Relaxed point defects in Zr11Co4Al9 (Cmmm)

Each is one defect in a periodic cell, named by the atoms that it adds and removes. Nearby atoms may have rearranged, and its site needn't be the most stable one. Unless it was free, the lattice is the bulk crystal's, which may come from another functional.

One Zr vacancy (Al27Co12Zr32), relaxed in r2SCAN:
71
Lattice="0 0 -9.6812 -6.6576 -10.0604 0 0 20.1207 0" pbc="T T T"
Al -1.911 -1.377 -8.169
Al -1.911 1.378 -8.169
Al -4.747 8.683 -8.169
Al -4.747 11.438 -8.169
Al -5.29 -4.697 -8.077
Co -4.59 -2.057 -8.066
Co -4.59 2.057 -8.066
Al -5.29 4.697 -8.077
Al -1.368 5.363 -8.077
Co -2.067 8.003 -8.066
Co -2.067 12.117 -8.066
Al -1.368 14.757 -8.077
Al 0 10.06 -8.023
Zr -3.139 -3.473 -6.464
Zr -4.111 0 -6.473
Zr 0 0 -6.517
Zr 0 3.21 -6.472
Zr -3.139 3.473 -6.464
Zr -3.519 6.587 -6.464
Zr 0 7.568 -6.451
Zr -2.546 10.06 -6.473
Zr 0 12.553 -6.451
Zr -3.519 13.534 -6.464
Zr 0 16.911 -6.472
Al -5.284 -4.696 -4.841
Co -4.568 -2.05 -4.841
Al -1.928 -1.408 -4.841
Al -1.928 1.408 -4.841
Co -4.568 2.05 -4.841
Al -5.284 4.696 -4.841
Al -1.374 5.364 -4.841
Co -2.09 8.011 -4.841
Al -4.73 8.652 -4.841
Al 0 10.06 -4.841
Al -4.73 11.469 -4.841
Co -2.09 12.11 -4.841
Al -1.374 14.757 -4.841
Zr -3.139 -3.473 -3.217
Zr -4.111 0 -3.208
Zr 0 0 -3.164
Zr 0 3.21 -3.209
Zr -3.139 3.473 -3.217
Zr -3.519 6.587 -3.217
Zr 0 7.568 -3.23
Zr -2.546 10.06 -3.208
Zr 0 12.553 -3.23
Zr -3.519 13.534 -3.217
Zr 0 16.911 -3.209
Al 0 10.06 -1.659
Al -5.29 -4.697 -1.604
Co -4.59 -2.057 -1.615
Co -4.59 2.057 -1.615
Al -5.29 4.697 -1.605
Al -1.368 5.363 -1.605
Co -2.067 8.003 -1.615
Co -2.067 12.117 -1.615
Al -1.368 14.757 -1.604
Al -1.911 -1.377 -1.512
Al -1.911 1.378 -1.512
Al -4.747 8.683 -1.512
Al -4.747 11.438 -1.512
Zr -3.136 -3.469 0
Zr -4.217 0 0
Zr 0 3.2 0
Zr -3.136 3.469 0
Zr -3.522 6.591 0
Zr 0 7.571 0
Zr -2.44 10.06 0
Zr 0 12.549 0
Zr -3.522 13.529 0
Zr 0 16.921 0

One Co vacancy (Al27Co11Zr33, net moment 1 μB), relaxed in r2SCAN:
71
Lattice="0 0 -9.6812 -6.6576 -10.0604 0 0 20.1207 0" pbc="T T T"
Zr -6.59 -2.479 -9.675
Zr -4.184 -0.08 -9.675
Zr -3.172 3.485 -9.665
Zr -3.498 6.568 -9.677
Zr -3.256 -3.404 -9.617
Al -5.341 -4.786 -8.068
Al -1.905 -1.394 -8.068
Al -1.992 1.373 -8.068
Co -4.6 2.006 -8.068
Al -5.306 4.72 -8.068
Al -1.353 5.362 -8.068
Co -2.033 8.009 -8.068
Al -4.671 8.649 -8.068
Al -0.049 10.114 -8.068
Al -4.674 11.477 -8.068
Co -2.075 12.123 -8.068
Al -1.391 14.806 -8.068
Zr -3.256 -3.404 -6.518
Zr -6.59 -2.479 -6.46
Zr -4.184 -0.08 -6.461
Zr -3.172 3.485 -6.47
Zr -3.498 6.568 -6.459
Zr -3.499 13.58 -6.451
Zr -0.015 16.929 -6.452
Zr -0.015 3.15 -6.449
Zr -6.629 10.05 -6.447
Zr -2.509 10.064 -6.445
Zr -0.007 12.579 -6.446
Al -5.294 -4.707 -4.851
Al -1.997 1.391 -4.882
Co -4.597 2.028 -4.873
Al -1.355 5.354 -4.884
Co -2.041 8.008 -4.868
Co -4.585 -2.056 -4.785
Al -1.978 -1.421 -4.847
Al -6.652 -0.001 -4.841
Al -5.292 4.713 -4.836
Al -4.673 8.648 -4.814
Al -4.68 11.476 -4.832
Co -2.078 12.13 -4.842
Al -1.377 14.801 -4.843
Zr -3.152 -3.506 -3.227
Zr -4.154 0.004 -3.227
Zr -0.021 0.02 -3.227
Zr -0.007 3.207 -3.227
Zr -3.154 3.471 -3.227
Zr -3.465 6.553 -3.227
Zr -6.632 6.892 -3.227
Zr -0.005 7.552 -3.227
Zr -2.473 10.065 -3.227
Zr -0.003 12.55 -3.227
Zr -3.502 13.558 -3.227
Co -4.585 -2.056 -1.669
Al -5.294 -4.707 -1.603
Al -1.978 -1.421 -1.607
Al -6.652 -0.001 -1.613
Al -1.997 1.391 -1.572
Co -4.597 2.028 -1.581
Al -5.292 4.713 -1.619
Al -1.355 5.354 -1.57
Co -2.041 8.008 -1.586
Al -4.673 8.648 -1.64
Al -4.68 11.476 -1.622
Co -2.078 12.13 -1.612
Al -1.377 14.801 -1.611
Zr -0.015 3.15 -0.005
Zr -6.629 10.05 -0.007
Zr -2.509 10.064 -0.01
Zr -0.007 12.579 -0.008
Zr -3.499 13.58 -0.003
Zr -0.015 16.929 -0.002

One Al vacancy (Al26Co12Zr33, net moment 1.2 μB), relaxed in r2SCAN:
71
Lattice="0 0 -9.6812 -6.6576 -10.0604 0 0 20.1207 0" pbc="T T T"
Zr -6.62 -6.861 -9.668
Zr -3.15 -3.532 -9.677
Zr -3.154 3.495 -9.673
Zr -3.481 6.586 -9.662
Zr -6.615 10.11 -9.66
Zr -0.069 12.536 -9.671
Zr -2.53 10.167 -9.65
Zr -3.415 13.389 -9.581
Al -5.257 -4.749 -8.068
Co -4.576 -2.061 -8.068
Al -1.961 -1.409 -8.068
Al -6.623 -0.058 -8.068
Al -1.967 1.419 -8.068
Co -4.616 2.055 -8.068
Al -5.303 4.699 -8.068
Al -1.345 5.345 -8.068
Co -2.046 8.058 -8.068
Al -4.639 8.724 -8.068
Co -4.749 11.485 -8.068
Al -1.313 14.835 -8.068
Zr -3.415 13.389 -6.554
Zr -6.62 -6.861 -6.467
Zr -3.15 -3.532 -6.459
Zr -3.154 3.495 -6.462
Zr -3.481 6.586 -6.474
Zr -6.637 6.909 -6.452
Zr -6.615 10.11 -6.475
Zr -2.53 10.167 -6.486
Zr -0.069 12.536 -6.464
Zr -6.643 -2.522 -6.445
Zr -4.152 0 -6.448
Al -1.952 -1.409 -4.88
Co -4.607 2.052 -4.87
Al -5.296 4.703 -4.892
Co -2.051 8.034 -4.877
Al -4.651 8.659 -4.862
Al -1.369 14.757 -4.877
Al -5.262 -4.739 -4.838
Co -4.565 -2.07 -4.849
Al -1.963 1.416 -4.834
Al -1.352 5.346 -4.841
Al -0.012 10.063 -4.849
Al -4.673 11.48 -4.829
Co -2.066 12.125 -4.782
Zr -3.125 -3.472 -3.227
Zr -6.643 -2.482 -3.227
Zr -4.163 -0.008 -3.227
Zr -6.645 2.514 -3.227
Zr -0.011 3.168 -3.227
Zr -3.185 3.499 -3.227
Zr -3.485 6.58 -3.227
Zr -6.638 6.829 -3.227
Zr -6.634 10.027 -3.227
Zr -2.495 10.059 -3.227
Zr -3.487 13.569 -3.227
Co -2.066 12.125 -1.672
Al -5.262 -4.739 -1.616
Co -4.565 -2.07 -1.605
Al -1.952 -1.409 -1.574
Al -1.963 1.416 -1.62
Co -4.607 2.052 -1.584
Al -5.296 4.703 -1.562
Al -1.352 5.346 -1.613
Co -2.051 8.034 -1.577
Al -4.651 8.659 -1.592
Al -0.012 10.063 -1.605
Al -4.673 11.48 -1.625
Al -1.369 14.757 -1.577
Zr -6.643 -2.522 -0.009
Zr -4.152 0 -0.006
Zr -6.637 6.909 -0.002
